Relaxed surfaces of RhPd3Bi8 (R-3)

Miller indices refer to the conventional cell with roughly a = 9.5 Å, c = 11.6 Å. A slab's termination, or an adsorbate's site, needn't be the most stable one. Unless it was free, the lattice is the bulk crystal's, which may come from another functional.

A (3-1-21) slab (32 Bi, 12 Pd and 4 Rh atoms), relaxed in r2SCAN+rVV10 with the first 14 atoms held:
48
Lattice="6.7103 0 0 -0.1774 15.0565 0 0 0 27.1485" pbc="T T F"
Rh 0 2.964 12.054
Pd 3.266 10.492 12.054
Bi 2.44 3.316 13.211
Bi 0.833 7.168 13.211
Bi 2.35 14.672 13.161
Bi 0.75 10.863 13.262
Pd 3.326 5.968 13.549
Pd -0.118 13.496 13.549
Bi 5.901 1.072 13.837
Bi 5.818 4.768 13.888
Bi 4.212 8.619 13.888
Bi 4.124 12.32 13.938
Pd 3.385 1.443 15.045
Rh -0.059 8.971 15.045
Bi -0.084 7.644 7.389
Bi 1.375 10.417 7.504
Bi 5.092 10.778 8.182
Bi 2.456 6.008 8.354
Pd 4.367 8.085 8.856
Bi 6.574 4.129 9.486
Rh 0.529 11.335 10.01
Bi 2.101 8.948 10.124
Bi 2.986 12.396 10.093
Pd 0.301 6.9 10.189
Bi 1.214 1.108 10.382
Pd 3.521 14.944 10.713
Bi 6.077 13.65 10.848
Bi 4.261 2.548 10.858
Pd 2.112 4.734 10.871
Bi 4.438 6.126 10.912
Bi 5.575 9.452 10.992
Pd 0.805 4.819 16.056
Bi 2.264 9.793 16.115
Bi 0.774 13.441 16.165
Bi 3.295 5.917 16.267
Rh 6.127 0.675 16.471
Pd 3.231 12.363 16.606
Bi 5.206 3.245 16.701
Bi 5.572 10.869 16.652
Bi 1.569 2.281 16.964
Bi 0.127 7.233 17.146
Pd 4.316 8.305 17.28
Bi 3.626 14.941 17.611
Pd 0.986 11.471 18.4
Bi 6.517 14.289 18.892
Bi 2.116 8.942 19.062
Bi 3.453 12.297 19.448
Bi 5.434 9.885 19.521

A (02-21) slab (24 Bi, 9 Pd and 3 Rh atoms), relaxed in r2SCAN+rVV10:
36
Lattice="9.4479 0 0 -4.7239 8.2786 0 0 0 25.1263" pbc="T T F"
Bi 7.258 1.397 7.541
Bi -0.214 8.019 7.475
Bi 3.635 4.736 7.658
Bi 2.092 1.785 7.896
Rh 4.759 2.455 8.54
Pd 2.259 6.999 8.659
Pd -0.233 2.938 8.812
Bi 6.884 4.466 8.76
Pd -2.502 7.29 8.781
Bi 1.052 4.971 10.105
Bi 4.595 6.912 10.158
Bi 5.858 0.682 10.302
Bi 3.608 3.408 10.951
Bi 0.036 1.535 11.086
Bi -1.395 7.51 11.256
Bi -2.338 4.199 11.875
Pd 2.362 1.444 12.563
Pd 7.086 1.444 12.563
Rh 0 5.583 12.563
Pd 4.724 5.583 12.563
Bi 2.338 6.967 13.251
Bi 1.395 3.656 13.871
Bi 4.688 1.352 14.041
Bi -3.608 7.758 14.176
Bi -1.134 2.206 14.824
Bi 4.853 4.254 14.968
Bi -1.052 6.195 15.021
Pd 2.502 3.875 16.345
Pd 0.233 8.227 16.315
Bi 2.564 6.7 16.366
Pd -2.259 4.166 16.467
Rh -0.035 0.433 16.587
Bi 2.632 1.102 17.23
Bi -3.635 6.43 17.469
Bi 6.914 1.49 17.585
Bi 0.214 3.146 17.652

A (11-23) slab (32 Bi, 12 Pd and 4 Rh atoms), relaxed in r2SCAN+rVV10 with the first 20 atoms held:
48
Lattice="6.7103 0 0 -0.0591 14.9516 0 0 0 25.4273" pbc="T T F"
Bi 4.33 1.822 11.335
Bi 5.901 9.246 11.319
Bi 5.877 5.508 11.405
Bi 4.242 13.038 11.415
Rh 0.059 2.959 11.747
Pd 3.385 10.435 11.747
Bi 0.952 0.409 12.089
Bi 2.527 7.831 12.079
Bi 2.499 4.095 12.159
Bi 0.868 11.623 12.175
Pd 0.059 7.436 13.253
Pd 3.385 14.912 13.253
Bi 5.961 3.249 14.33
Bi 4.33 10.778 14.346
Bi 4.302 7.042 14.426
Bi 5.877 14.463 14.416
Pd 3.444 4.438 14.758
Rh 0.059 11.914 14.758
Bi 2.586 1.835 15.09
Bi 0.952 9.365 15.1
Bi 3.347 4.186 8.046
Bi 6.504 11.557 8.117
Bi 4.777 7.798 8.268
Bi 1.814 14.041 8.352
Bi 5.122 0.244 8.471
Bi 1.397 6.581 8.502
Pd 5.786 5.227 8.759
Pd 4.064 12.592 8.816
Rh 0.312 9.112 8.945
Pd 2.82 1.709 9.081
Bi 0.32 2.833 9.058
Bi 2.823 10.166 9.054
Pd 3.44 5.991 10.267
Pd 6.621 13.486 10.275
Bi 2.443 13.073 14.977
Bi 0.946 5.619 15.143
Pd 3.401 8.919 16.223
Pd 0.252 1.365 16.289
Pd 4.584 13.229 16.797
Bi 4.165 4.815 17.4
Bi 5.828 8.454 17.428
Bi 4.536 1.238 17.476
Bi 0.09 11.668 17.488
Rh 0.033 5.824 17.605
Bi 1.974 14.409 17.732
Bi 1.121 3.466 17.986
Bi 2.307 7.175 18.147
Bi 3.644 10.945 18.087
